Relaxed surfaces of AlLa2I3 (P-3m1)

Miller indices refer to the conventional cell with roughly a = 4.3 Å, c = 26.7 Å. A slab's termination, or an adsorbate's site, needn't be the most stable one. Unless it was free, the lattice is the bulk crystal's, which may come from another functional.

A (0001) slab (2 Al, 6 I and 4 La atoms), relaxed in PBEsol:
12
Lattice="4.331 0 0 -2.1655 3.7508 0 0 0 38.996" pbc="T T F"
I 2.166 1.25 7.82
La 0 0 9.844
I 0 2.501 11.855
I 2.166 1.25 15.24
La 0 0 17.315
Al 0 2.501 19.343
Al 2.166 1.25 19.653
La 0 0 21.681
I 0 2.501 23.756
I 2.166 1.25 27.141
La 0 0 29.152
I 0 2.501 31.176
